Relaxed structures: Ti3Al on amorphous SiO2

The learned potential PET-MAD made the oxide and the electrode by melting and quenching. DFT then relaxed the atoms toward forces of 0.1 eV/Å.

A periodic stack of oxide and electrode (Al18O68Si34Ti52), relaxed in r2SCAN:
172
Lattice="10.5 0 0 0 10.5 0 0 0 24.5837" pbc="T T T"
O 9.146 3.27 0.53
Si 6.567 5.497 0.474
Si 3.981 0.684 0.669
Si 3.841 6.638 0.718
O 5.396 10.358 0.739
O 8.003 0.247 0.839
O 3.017 5.242 0.873
Si 0.194 7.771 0.881
O 0.655 6.221 1.048
O 2.784 10.19 1.045
O 5.36 6.341 1.095
O 9.092 7.78 1.098
O 0.995 3.543 1.375
Si 1.596 5.036 1.613
O 7.736 5.54 1.608
O 3.919 1.959 1.668
O 3.288 7.721 1.786
Si 10.045 2.969 1.871
O 0.893 8.718 1.999
Si 2.461 9.068 2.15
O 9.955 1.353 2.161
Si 8.431 0.78 2.296
Si 8.361 6.894 2.261
O 7.568 2.098 2.648
O 5.537 3.752 2.934
O 7.18 7.742 2.942
Si 4.362 2.6 3.073
O 1.78 5.116 3.214
O 9.678 3.67 3.303
O 9.448 6.633 3.391
O 8.107 10.155 3.407
O 2.898 9.671 3.603
Si 6.564 2.723 3.738
O 5.467 9.359 3.754
Si 7.041 9.018 3.899
O 5.337 1.617 3.963
O 3.17 3.093 4.016
Si 2.174 4.245 4.504
O 1.099 7.27 4.505
Si 4.117 9.303 4.616
Si 10.012 6.918 4.911
Si 9.792 3.628 4.965
O 7.232 3.248 5.074
O 0.959 3.412 5.218
O 3.722 7.802 5.198
O 9.744 5.273 5.434
O 7.314 8.8 5.49
O 2.664 5.384 5.586
Si 2.272 7.074 5.62
O 4.394 10.086 6.031
Ti 7.941 2.669 6.755
Ti 8.503 7.959 6.907
Ti 6.471 9.949 6.974
Ti 9.33 0.172 7.329
Ti 0.263 2.645 7.291
Al 9.464 5.257 7.363
Ti 3.422 8.659 7.389
Ti 0.674 8.005 7.454
Al 1.569 0.141 7.652
Ti 1.945 5.56 7.653
Ti 4.187 0.792 7.778
Al 2.773 3.101 8.295
Al 5.449 3.683 8.693
Al 4.39 6.376 8.755
Ti 7.075 6.422 8.842
Ti 6.63 1.181 8.945
Ti 5.425 8.929 9.171
Ti 8.075 9.232 9.299
Ti 8.148 3.888 9.369
Ti 9.713 6.907 9.452
Al 9.168 1.394 9.738
Ti 0.49 4.261 9.662
Ti 2.033 7.292 9.726
Ti 1.281 1.671 9.916
Ti 0.223 9.533 9.861
Al 2.993 9.953 10.048
Ti 3.978 2.027 10.513
Ti 3.179 4.793 10.523
Al 5.91 5.074 11.087
Al 6.964 7.771 11.313
Ti 5.42 10.411 11.329
Ti 6.762 2.384 11.382
Ti 4.205 7.507 11.421
Ti 8.621 5.515 11.529
Ti 9.545 2.983 11.888
Ti 1.098 6.019 11.955
Ti 7.916 10.344 12.056
Al 1.777 3.134 12.174
Ti 9.638 8.18 12.17
Al 1.806 8.741 12.236
Ti 0.235 0.498 12.302
Ti 4.459 3.363 12.831
Ti 3.22 0.688 12.933
Ti 7.281 3.82 13.509
Al 5.833 8.898 13.578
Al 5.944 1.158 13.703
Ti 5.056 6.007 13.711
Ti 9.96 4.872 13.882
Ti 7.771 6.862 13.866
Ti 8.828 1.516 14.139
Al 2.294 4.943 14.181
Ti 3.366 7.843 14.35
Ti 0.588 7.335 14.523
Ti 0.847 2.322 14.682
Ti 1.187 10.067 14.743
Ti 8.644 9.359 14.75
Ti 3.756 2.644 15.261
Al 4.288 10.326 15.556
Ti 6.389 4.91 15.718
Ti 9.011 3.752 15.922
Ti 5.761 7.569 15.923
Al 6.748 2.109 15.964
Ti 3.736 5.704 16.253
Al 8.882 6.648 16.312
Ti 1.345 3.839 16.596
Ti 9.699 1.011 16.719
Ti 2.644 8.455 16.718
Al 10.488 8.865 16.871
Ti 2 0.935 16.998
Ti 1.151 6.389 17.245
O 7.107 0.065 18.742
O 9.127 1.649 18.674
O 2.247 1.701 18.859
Si 0.368 1.82 18.922
O 0.376 3.565 19.063
O 1.463 6.07 19.311
O 6.403 7.703 19.293
O 4.559 2.898 19.42
Si 7.76 1.407 19.524
O 7.048 2.857 19.575
Si 6.834 9.226 19.676
O 5.728 5.198 19.902
Si 3.199 2.318 20.02
Si 1.212 4.522 20.058
Si 5.766 3.606 20.219
O 0.32 1.326 20.516
Si 6.318 6.568 20.531
O 2.43 3.63 20.62
O 8.149 9.038 20.67
Si 1.379 6.797 20.868
O 5.953 9.903 20.892
O 7.936 1.061 21.127
O 3.541 1.191 21.105
O 7.723 6.106 21.227
O 2.896 7.017 21.298
O 0.574 8.121 21.287
O 0.722 5.374 21.379
O 5.377 7.253 21.668
Si 7.41 10.111 21.696
O 5.556 3.382 21.835
Si 0.192 1.03 22.087
Si 3.961 7.735 22.289
O 3.675 9.327 22.342
Si 3.174 0.364 22.434
O 9.778 10.189 22.45
O 1.587 0.443 22.631
Si 10.272 8.63 22.631
O 7.91 3.335 22.736
Si 8.361 6.236 22.731
O 9.004 7.692 22.799
O 10.306 2.411 22.874
Si 6.397 3.132 23.205
O 9.475 5.133 23.23
O 7.124 9.793 23.235
Si 9.301 3.53 23.514
O 3.772 1.137 23.72
O 6.344 1.651 23.79
O 7.124 6.259 23.752
O 3.757 7.17 23.781
O 0.619 8.365 23.998
Si 6.718 0.253 24.471
O 6.033 4.078 24.474

A periodic stack of oxide and electrode (Al18O68Si34Ti52), relaxed in r2SCAN:
172
Lattice="10.5 0 0 0 10.5 0 0 0 27.0644" pbc="T T T"
O 4.287 3.395 0.035
O 2.29 7.668 0.305
O 7.001 8.015 0.387
O 5.494 5.762 0.635
Si 3.374 8.786 0.752
Si 5.194 4.23 1.065
O 7.169 0.032 1.217
O 6.652 3.525 1.211
O 9.328 4.246 1.212
Si 0.222 5.078 1.325
Si 5.967 7.167 1.298
O 4.64 8.076 1.475
O 1.527 4.191 1.685
O 2.78 9.85 1.802
Si 8.077 3.573 1.998
O 2.672 1.97 2.341
O 8.518 2.054 2.317
O 4.206 4.189 2.367
O 0.015 6.191 2.486
Si 7.835 0.608 2.555
Si 2.707 3.564 2.589
O 6.744 6.807 2.685
Si 2.468 0.468 2.905
O 8.953 10.043 3.022
O 0.945 0.244 3.376
O 7.771 4.409 3.354
O 6.712 0.8 3.704
Si 7.384 5.893 3.867
Si 10.327 6.738 3.99
O 0.162 8.309 4.035
Si 10.25 9.851 3.96
O 2.392 3.93 4.139
O 3.446 0.326 4.178
O 8.771 6.526 4.445
O 4.721 7.985 4.765
O 0.941 6.03 4.948
O 6.216 5.74 5.004
O 0.037 2.415 5.107
Si 6.589 0.847 5.317
Si 2.137 5.008 5.309
O 9.868 10.38 5.456
Si 4.941 6.562 5.557
Si 3.732 0.776 5.701
O 5.174 1.567 5.701
O 3.561 5.723 5.679
O 6.502 9.796 5.837
Si 9.532 1.383 5.926
O 7.934 1.607 5.894
Si 5.176 8.898 6.075
O 2.462 1.619 6.25
Si 1.145 2.545 6.343
O 3.973 9.883 6.519
O 1.591 4.088 6.56
O 5.444 7.463 6.924
O 10.433 1.798 7.324
Ti 6.217 6.56 8.777
Al 7.178 2.54 9.148
Ti 4.064 5.321 9.07
Ti 0.97 6.214 9.062
Al 10.011 1.486 9.199
Al 5.075 1.171 9.627
Al 2.732 2.584 9.886
Ti 0.401 9.092 9.989
Ti 8.129 7.706 10.175
Ti 2.883 7.606 10.326
Al 2.908 10.382 10.27
Al 0.3 3.867 10.444
Ti 5.515 9.031 10.364
Ti 7.995 0.013 10.481
Ti 7.992 4.931 10.471
Ti 5.36 3.653 10.88
Ti 2.781 4.988 11.013
Ti 8.607 2.546 11.322
Ti 0.371 6.577 11.334
Ti 5.458 6.417 11.418
Ti 0.735 1.204 11.511
Ti 6.137 1.005 12.145
Al 9.59 8.888 12.29
Ti 3.556 1.781 12.36
Ti 1.74 9.276 12.446
Al 8.165 6.582 12.745
Ti 6.946 8.987 12.719
Ti 4.309 9.295 12.781
Ti 9.685 4.311 12.947
Ti 1.788 3.848 13.018
Al 2.997 6.765 12.988
Ti 6.949 4.122 13.09
Ti 8.648 0.713 13.283
Al 4.343 4.45 13.485
Ti 0.353 6.875 13.902
Ti 0.484 1.874 14.103
Ti 5.588 7.036 14.329
Ti 2.93 0.461 14.566
Ti 5.559 2.053 14.636
Ti 8.411 2.925 14.945
Al 0.278 9.722 14.863
Ti 8.424 8.322 15.143
Ti 2.791 8.39 15.148
Ti 5.679 9.697 15.089
Ti 8.438 5.694 15.339
Al 0.463 4.34 15.367
Ti 2.76 2.856 15.738
Ti 8.042 0.468 15.772
Ti 5.91 4.613 15.767
Ti 3.061 5.698 15.771
Ti 0.35 7.081 16.262
Ti 0.067 1.796 16.79
Al 6.59 7.102 16.822
Ti 2.105 10.329 17.036
Ti 4.677 0.929 17.109
Al 7.119 2.444 17.307
Ti 4.543 8.646 17.335
Al 9.868 9.542 17.432
Al 9.275 4.156 17.471
Ti 4.261 3.806 17.66
Ti 1.543 4.735 17.822
Ti 8.911 6.958 18.095
Al 2.099 7.703 18.099
Ti 7.063 9.755 18.081
Ti 4.369 6.111 18.328
Ti 2.482 2.016 18.601
Ti 6.879 4.952 18.581
Al 5.552 2.069 19.375
Ti 6.304 7.622 19.355
Ti 3.838 10.127 19.359
Si 8.736 9.201 19.84
O 7.815 6.074 19.977
O 9.69 7.725 20.023
O 2.564 0.873 20.391
O 1.006 2.924 20.763
O 10.345 5.37 20.932
Si 9.132 6.452 20.857
O 9.379 9.901 21.212
Si 1.794 1.677 21.538
Si 0.11 3.959 21.659
O 9.177 3.315 21.942
O 0.698 0.862 22.418
O 8.698 6.849 22.35
Si 9.78 0.073 22.588
O 2.824 2.438 22.557
O 6.653 3.095 22.594
O 3.507 7.647 22.724
O 6.322 7.983 22.869
Si 8.186 2.599 22.975
O 8.569 1.059 23.068
O 0.897 4.13 23.085
O 3.342 5.058 23.168
Si 2.432 3.736 23.445
Si 7.53 7.023 23.433
Si 4.85 8.19 23.518
O 6.853 5.607 23.755
O 9.92 9.54 23.828
Si 3.291 6.491 23.904
Si 6.658 4.034 23.96
O 4.616 9.712 23.973
O 8.083 3.35 24.455
O 4.622 7.059 24.72
O 8.242 7.684 24.722
O 5.356 3.803 24.843
O 2.05 6.511 24.929
O 2.727 3.353 24.996
Si 9.408 8.748 25.128
O 4.426 1.392 25.381
Si 4.756 10.337 25.458
Si 4.192 2.958 25.562
O 0.196 8.073 25.797
O 6.267 10.073 25.912
Si 1.288 7.013 26.272
O 8.767 9.659 26.314
O 3.76 9.612 26.489
O 0.526 5.775 26.973
Si 7.314 9.549 27.006

A periodic stack of oxide and electrode (Al18O68Si34Ti52), relaxed in r2SCAN:
172
Lattice="10.5 0 0 0 10.5 0 0 0 27.3852" pbc="T T T"
O 5.301 1.83 0.256
Si 9.491 7.587 1.034
O 3.364 0.448 1.281
O 8.034 8.256 1.265
Si 6.65 9.095 1.297
O 0.032 8.673 1.593
O 6.715 0.2 1.696
Si 5.924 1.619 1.736
O 9.908 6.213 1.806
O 1.066 0.381 2.21
O 6.609 3.023 2.308
O 5.798 8.385 2.456
O 2.059 5.956 2.63
Si 2.576 0.816 2.674
Si 0.076 9.766 2.754
O 4.704 1.841 2.884
O 4.288 4.534 2.91
Si 0.473 5.738 2.942
O 0.273 4.167 3.217
O 9.094 10.312 3.19
Si 5.3 3.341 3.306
O 2.097 2.232 3.398
Si 3.318 5.647 3.624
O 4.17 6.992 3.844
O 3.243 10.307 3.785
Si 5.603 7.716 3.896
Si 0.757 2.895 4.099
O 0.692 9.202 4.141
O 9.884 2.023 4.222
O 0.157 6.608 4.272
O 6.768 6.632 4.316
Si 8.942 0.749 4.518
O 7.369 0.983 4.864
O 5.631 3.528 4.855
O 2.799 5.199 5.088
O 5.663 8.825 5.063
Si 3.409 0.005 5.381
O 4.654 1.052 5.591
O 1.178 3.305 5.604
Si 0.591 9.759 5.66
O 1.845 0.29 5.844
Si 7.335 6.416 5.829
Si 10.397 6.865 5.822
O 9.64 10.493 5.806
Si 6.226 1.005 6.047
O 8.813 7.009 6.017
O 7.353 4.853 6.227
Si 6.096 3.83 6.385
Si 1.979 4.529 6.37
O 3.755 9.287 6.438
O 0.539 8.288 6.454
O 0.614 5.655 6.635
Si 5.421 8.757 6.75
O 6.579 2.345 6.926
O 6.338 7.234 6.861
O 6.365 10.197 7.024
O 5.005 4.446 7.359
Ti 3.396 9.351 8.547
Ti 0.686 8.47 8.637
Ti 0.829 5.417 8.695
Al 1.23 0.589 8.78
Ti 3.65 4.351 8.759
Ti 5.668 6.943 8.838
Ti 9.026 1.25 8.901
Ti 5.738 10.019 9.166
Al 3.726 1.557 9.264
Al 9.041 4.09 9.291
Al 3.004 6.893 9.259
Al 8.503 8.95 9.252
Ti 6.314 2.634 9.907
Ti 1.052 2.787 10.345
Ti 9.399 6.746 10.373
Ti 7.487 0.189 11.011
Ti 7.186 5.046 11.032
Ti 10.175 10.355 10.963
Ti 2.024 5.257 11.087
Ti 6.698 7.915 11.112
Ti 4.651 5.792 11.197
Ti 1.25 7.985 11.159
Ti 2.442 0.207 11.293
Ti 8.794 2.37 11.303
Ti 4.083 8.583 11.312
Al 3.844 3.102 11.416
Ti 10.027 4.595 11.818
Ti 5.102 0.636 11.869
Al 8.942 8.55 12.602
Ti 6.591 2.813 12.817
Al 0.556 1.717 12.973
Al 2.673 6.919 13.278
Ti 1.852 4.156 13.361
Al 5.292 7.263 13.356
Ti 1.108 9.34 13.363
Ti 7.715 6.083 13.473
Ti 0.012 6.505 13.542
Ti 8.603 0.695 13.744
Ti 4.641 4.637 13.729
Ti 3.235 1.716 13.825
Ti 6.57 9.493 13.776
Ti 9.18 3.517 14.168
Ti 3.829 9.44 14.402
Ti 5.723 1.496 15.154
Ti 9.131 8.501 15.397
Al 6.694 4.114 15.507
Ti 0.383 0.272 15.573
Ti 1.167 2.921 15.636
Al 3.839 6.708 15.581
Ti 1.52 8.166 15.642
Ti 6.535 7.19 15.757
Ti 3.928 3.586 15.942
Ti 8.979 5.647 15.995
Ti 1.496 5.471 16.114
Ti 3.209 1.027 16.395
Ti 8.45 1.949 16.363
Al 7.069 9.978 16.475
Ti 4.529 8.705 17.14
Ti 5.084 5.7 17.589
Al 10.41 7.213 17.61
Ti 5.936 2.327 17.651
Al 1.903 9.658 17.823
Al 0.56 1.636 17.95
Ti 10.309 4.27 17.888
Ti 2.529 3.699 18.018
Al 7.518 4.558 18.076
Ti 9.623 9.785 18.109
Ti 7.735 7.694 18.172
Ti 2.568 6.867 18.269
Al 8.613 2.276 18.942
O 8.274 9.261 19.51
Si 0.814 8.901 20.17
O 2.153 7.807 20.369
O 7.5 7.254 20.726
Si 8.485 8.591 20.973
O 4.828 7.754 21.142
O 10.074 8.287 21.147
O 1.404 10.145 21.09
O 3.263 5.727 21.321
Si 3.264 7.346 21.47
O 5.825 5.316 21.591
Si 6.169 6.913 21.611
O 1.618 2.066 22.067
Si 4.375 4.972 22.249
O 3.853 3.457 22.311
O 7.883 9.318 22.316
Si 1.253 0.515 22.402
Si 2.396 3.145 22.979
O 2.941 7.703 23.027
O 6.482 7.346 23.141
O 10.339 0.368 23.267
O 1.522 4.503 23.291
O 4.395 5.666 23.727
Si 7.309 8.625 23.694
O 2.116 10.409 23.687
Si 3.545 6.918 24.346
O 2.698 2.498 24.417
O 10.43 6.238 24.644
O 8.534 8.077 24.58
O 6.32 9.514 24.644
Si 0.734 10.407 24.59
Si 1.18 5.198 24.745
O 2.39 6.183 25.216
O 0.386 8.955 25.204
Si 9.906 7.645 25.295
O 4.343 7.936 25.313
O 0.763 1.141 25.665
Si 1.747 2.456 25.722
O 0.993 3.918 25.771
Si 5.198 9.229 25.815
O 4.191 10.485 26.124
O 9.666 7.329 26.849
O 2.785 2.22 26.924
O 5.954 8.93 27.225
Si 3.89 1.097 27.284
